Relaxed structures from a DFT study of the gas-phase insertion SiH2Cl2 + SiF2 → SiHCl2SiHF2

They can include metastable forms and fragments. Learned potentials proposed many of the starting structures.

A free molecule (2 Cl, 2 F, 2 H and 2 Si atoms, singlet), relaxed in ωB97X-D3(BJ):
8
pbc="F F F"
F -1.547 -1.67 -0.334
Si -1.094 -0.307 0.359
H -2.077 0.743 0.02
F -1.121 -0.537 1.938
Si 1.083 0.191 -0.299
H 2.103 -0.83 0.013
Cl 1.607 1.937 0.626
Cl 1.046 0.475 -2.324
